Relaxed crystal structures

LiAgCuAlSe4 (I-4), relaxed in r2SCAN+rVV10:
{"group": "I-4", "cell": {"a": 5.574, "c": 11.64}, "sites": [["Ag", "2a", 0, 0, 0], ["Cu", "2b", 0, 0, 0.5], ["Li", "2c", 0, 0.5, 0.25], ["Al", "2d", 0, 0.5, 0.75], ["Se", "8g", 0.227, 0.2386, 0.6289]]}

AgCuZnAlSe4 (I-4), relaxed in r2SCAN+rVV10:
{"group": "I-4", "cell": {"a": 5.556, "c": 11.74}, "sites": [["Ag", "2a", 0, 0, 0], ["Cu", "2b", 0, 0, 0.5], ["Zn", "2c", 0, 0.5, 0.25], ["Al", "2d", 0, 0.5, 0.75], ["Se", "8g", 0.2303, 0.2376, 0.6297]]}

AgCuZnAlSe4 (I-4), relaxed in r2SCAN:
{"group": "I-4", "cell": {"a": 5.587, "c": 11.78}, "sites": [["Ag", "2a", 0, 0, 0], ["Cu", "2b", 0, 0, 0.5], ["Zn", "2c", 0, 0.5, 0.25], ["Al", "2d", 0, 0.5, 0.75], ["Se", "8g", 0.2299, 0.2379, 0.63]]}

AgCuZnAlS4 (I-4), relaxed in r2SCAN+rVV10:
{"group": "I-4", "cell": {"a": 5.308, "c": 11.117}, "sites": [["Ag", "2a", 0, 0, 0], ["Cu", "2b", 0, 0, 0.5], ["Zn", "2c", 0, 0.5, 0.25], ["Al", "2d", 0, 0.5, 0.75], ["S", "8g", 0.2269, 0.2378, 0.6316]]}

AgCuMgAlSe4 (I-4), relaxed in r2SCAN+rVV10:
{"group": "I-4", "cell": {"a": 5.705, "c": 11.615}, "sites": [["Ag", "2a", 0, 0, 0], ["Cu", "2b", 0, 0, 0.5], ["Mg", "2c", 0, 0.5, 0.25], ["Al", "2d", 0, 0.5, 0.75], ["Se", "8g", 0.2209, 0.2464, 0.6267]]}

AgCuZnGaSe4 (I-4), relaxed in r2SCAN+rVV10:
{"group": "I-4", "cell": {"a": 5.558, "c": 11.76}, "sites": [["Ag", "2a", 0, 0, 0], ["Cu", "2b", 0, 0, 0.5], ["Zn", "2c", 0, 0.5, 0.25], ["Ga", "2d", 0, 0.5, 0.75], ["Se", "8g", 0.232, 0.2362, 0.6286]]}

BaAgCuAlSe4 (I-4), relaxed in r2SCAN+rVV10:
{"group": "I-4", "cell": {"a": 6.925, "c": 8.202}, "sites": [["Ag", "2a", 0, 0, 0], ["Cu", "2b", 0, 0, 0.5], ["Ba", "2c", 0, 0.5, 0.25], ["Al", "2d", 0, 0.5, 0.75], ["Se", "8g", 0.1848, 0.2865, 0.584]]}

AgCuZnGaS4 (I-4), relaxed in r2SCAN+rVV10:
{"group": "I-4", "cell": {"a": 5.312, "c": 11.115}, "sites": [["Ag", "2a", 0, 0, 0], ["Cu", "2b", 0, 0, 0.5], ["Zn", "2c", 0, 0.5, 0.25], ["Ga", "2d", 0, 0.5, 0.75], ["S", "8g", 0.2291, 0.2358, 0.63]]}

AgCuHgGaS4 (I-4), relaxed in r2SCAN:
{"group": "I-4", "cell": {"a": 5.58, "c": 10.952}, "sites": [["Ag", "2a", 0, 0, 0], ["Cu", "2b", 0, 0, 0.5], ["Hg", "2c", 0, 0.5, 0.25], ["Ga", "2d", 0, 0.5, 0.75], ["S", "8g", 0.2113, 0.2525, 0.6224]]}

AgCuCdAlSe4 (I-4), relaxed in r2SCAN+rVV10:
{"group": "I-4", "cell": {"a": 5.766, "c": 11.583}, "sites": [["Ag", "2a", 0, 0, 0], ["Cu", "2b", 0, 0, 0.5], ["Cd", "2c", 0, 0.5, 0.25], ["Al", "2d", 0, 0.5, 0.75], ["Se", "8g", 0.2158, 0.2517, 0.6236]]}

AgCuZnAlSe4 (I-4), relaxed in r2SCAN+rVV10:
{"group": "I-4", "cell": {"a": 5.752, "c": 10.973}, "sites": [["Ag", "2a", 0, 0, 0], ["Al", "2b", 0, 0, 0.5], ["Zn", "2c", 0, 0.5, 0.25], ["Cu", "2d", 0, 0.5, 0.75], ["Se", "8g", 0.2312, 0.2391, 0.6307]]}

AgCuZnAlSe4 (P3m1), relaxed in r2SCAN+rVV10:
{"group": "P3m1", "cell": {"a": 4.072, "c": 25.545}, "sites": [["Cu", "1b", "1/3", "2/3", 0], ["Se", "1a", 0, 0, -0.02], ["Zn", "1a", 0, 0, 0.0827], ["Se", "1b", "1/3", "2/3", 0.1084], ["Cu", "1b", "1/3", "2/3", 0.2068], ["Se", "1c", "2/3", "1/3", 0.2247], ["Al", "1c", "2/3", "1/3", 0.3143], ["Se", "1a", 0, 0, 0.3522], ["Ag", "1a", 0, 0, 0.4557], ["Se", "1b", "1/3", "2/3", 0.4937], ["Se", "1b", "1/3", "2/3", 0.5859], ["Ag", "1c", "2/3", "1/3", 0.6223], ["Se", "1c", "2/3", "1/3", 0.7271], ["Al", "1b", "1/3", "2/3", 0.7592], ["Se", "1b", "1/3", "2/3", 0.8527], ["Zn", "1a", 0, 0, 0.8876]]}

AgCuZnAlSe4 (I-4), relaxed in r2SCAN+rVV10:
{"group": "I-4", "cell": {"a": 5.663, "c": 11.321}, "sites": [["Ag", "2a", 0, 0, 0], ["Zn", "2b", 0, 0, 0.5], ["Al", "2c", 0, 0.5, 0.25], ["Cu", "2d", 0, 0.5, 0.75], ["Se", "8g", 0.2382, 0.239, 0.6332]]}
